Relaxed surfaces of RaBa12O20 (I4/mmm)

Miller indices refer to the conventional cell with roughly a = 3.9 Å, c = 82.1 Å. A slab's termination, or an adsorbate's site, needn't be the most stable one. Unless it was free, the lattice is the bulk crystal's, which may come from another functional.

A (001) slab (12 Ba, 20 O and 1 Ra atoms), relaxed in r2SCAN:
33
Lattice="3.8616 0 0 0 3.8616 0 0 0 54.1096" pbc="T T F"
Ba 1.915 1.933 8.004
O 3.85 0.003 8.168
O 1.915 1.932 10.655
Ba 3.846 0.001 10.773
Ba 1.918 1.932 13.532
O 3.853 3.86 13.648
O 1.922 1.929 16.051
Ba 3.854 3.859 16.718
O 1.921 1.926 17.519
O 3.856 3.853 19.417
Ba 1.927 1.923 20.168
O 3.859 3.857 20.899
O 1.928 1.921 22.822
Ba 3.859 3.853 23.569
O 1.929 1.922 24.301
O 0.002 3.857 26.288
Ra 1.932 1.926 27.032
O 0.001 3.857 27.775
O 1.935 1.929 29.763
Ba 0.005 3.86 30.495
O 1.934 1.93 31.242
O 0.003 0.001 33.164
Ba 1.934 1.933 33.896
O 0.007 0 34.646
O 1.937 1.934 36.548
Ba 0.007 0.003 37.349
O 1.938 1.933 38.016
O 0.01 0 40.415
Ba 1.941 1.939 40.534
Ba 0.011 0.01 43.293
O 1.941 1.94 43.411
O 0.009 0.006 45.896
Ba 1.941 1.941 46.061

A (001) slab (24 Ba, 40 O and 2 Ra atoms), relaxed in r2SCAN with the first 36 atoms held:
66
Lattice="3.8616 0 0 0 3.8616 0 0 0 95.1017" pbc="T T F"
O 0 0 26.311
Ra 1.931 1.931 27.055
O 0 0 27.799
O 1.931 1.931 29.788
Ba 0 0 30.52
O 1.931 1.931 31.267
O 0 0 33.192
Ba 1.931 1.931 33.922
O 0 0 34.674
O 1.931 1.931 36.569
Ba 0 0 37.368
O 1.931 1.931 38.039
O 0 0 40.542
Ba 1.931 1.931 40.588
Ba 0 0 43.342
O 1.931 1.931 43.354
O 0 0 46.146
Ba 1.931 1.931 46.15
Ba 0 0 48.952
O 1.931 1.931 48.956
O 0 0 51.748
Ba 1.931 1.931 51.76
Ba 0 0 54.513
O 1.931 1.931 54.559
O 0 0 57.063
Ba 1.931 1.931 57.734
O 0 0 58.533
O 1.931 1.931 60.428
Ba 0 0 61.18
O 1.931 1.931 61.91
O 0 0 63.835
Ba 1.931 1.931 64.582
O 0 0 65.314
O 1.931 1.931 67.303
Ra 0 0 68.047
O 1.931 1.931 68.791
Ba 1.916 1.934 8.026
O 3.851 0.003 8.191
O 1.916 1.933 10.678
Ba 3.847 0.002 10.795
Ba 1.919 1.932 13.554
O 3.854 3.86 13.67
O 1.922 1.93 16.073
Ba 3.855 3.86 16.74
O 1.921 1.926 17.541
O 3.857 3.853 19.44
Ba 1.927 1.923 20.191
O 3.859 3.858 20.922
O 1.928 1.922 22.844
Ba 3.859 3.853 23.591
O 1.93 1.922 24.323
O 0.004 3.86 70.778
Ba 1.936 1.929 71.509
O 0.003 3.861 72.257
O 1.934 1.933 74.179
Ba 0.004 0.003 74.91
O 1.938 1.931 75.661
O 0.007 0.004 77.563
Ba 1.938 1.934 78.363
O 0.008 0.003 79.031
O 1.941 1.932 81.429
Ba 0.011 0.009 81.548
Ba 1.942 1.942 84.307
O 0.011 0.009 84.426
O 1.941 1.937 86.91
Ba 0.011 0.011 87.076
